Relaxed crystal structures

GdRe4Si2 (P42/mnm), relaxed in r2SCAN:
{"group": "P4_2/mnm", "cell": {"a": 7.375, "c": 4.131}, "sites": [["Gd", "2a", 0, 0, 0], ["Re", "8i", 0.1574, 0.5938, 0], ["Si", "4f", 0.2907, 0.2907, 0]]}

La4PtSi2 (I-42d), relaxed in r2SCAN:
{"group": "I-42d", "cell": {"a": 9.102, "c": 9.617}, "sites": [["Pt", "4a", 0, 0, 0], ["Si", "8d", 0.3846, 0.25, 0.125], ["La", "16e", 0.068, 0.3083, 0.9358]]}

La4Si2Bi (I-42d), relaxed in r2SCAN:
{"group": "I-42d", "cell": {"a": 9.545, "c": 9.501}, "sites": [["Bi", "4a", 0, 0, 0], ["Si", "8d", 0.3734, 0.25, 0.125], ["La", "16e", 0.0678, 0.3272, 0.9309]]}

Gd4Si2Bi (I-42d), relaxed in r2SCAN:
{"group": "I-42d", "cell": {"a": 9.118, "c": 9.007}, "sites": [["Bi", "4a", 0, 0, 0], ["Si", "8d", 0.3697, 0.25, 0.125], ["Gd", "16e", 0.0704, 0.3272, 0.9304]]}

Zr4PtSi2 (Cmmm), relaxed in r2SCAN:
{"group": "Cmmm", "cell": {"a": 3.653, "b": 19.961, "c": 3.613}, "sites": [["Pt", "2a", 0, 0, 0], ["Zr", "4j", 0, 0.4244, 0.5], ["Zr", "4i", 0, 0.1732, 0], ["Si", "4j", 0, 0.2884, 0.5]]}

La4Si2Bi (Cc), relaxed in r2SCAN:
{"group": "Cc", "cell": {"a": 9.591, "b": 13.473, "c": 8.187, "beta": 125.13}, "sites": [["La", "4a", 0, 0.0024, 0], ["La", "4a", 0.1142, 0.4286, 0.8941], ["La", "4a", 0.1418, 0.2563, 0.2434], ["La", "4a", 0.3361, 0.191, 0.8813], ["Si", "4a", 0.2698, 0.3754, 0.627], ["Si", "4a", 0.4619, 0.3119, 0.2582], ["Bi", "4a", 0.3321, 0.0593, 0.5035]]}

La4Si2Bi (I4/mmm), relaxed in r2SCAN:
{"group": "I4/mmm", "cell": {"a": 6.337, "c": 12.372}, "sites": [["Bi", "2a", 0, 0, 0], ["Si", "4d", 0, 0.5, 0.25], ["La", "4c", 0, 0.5, 0], ["La", "4e", 0, 0, 0.2569]]}
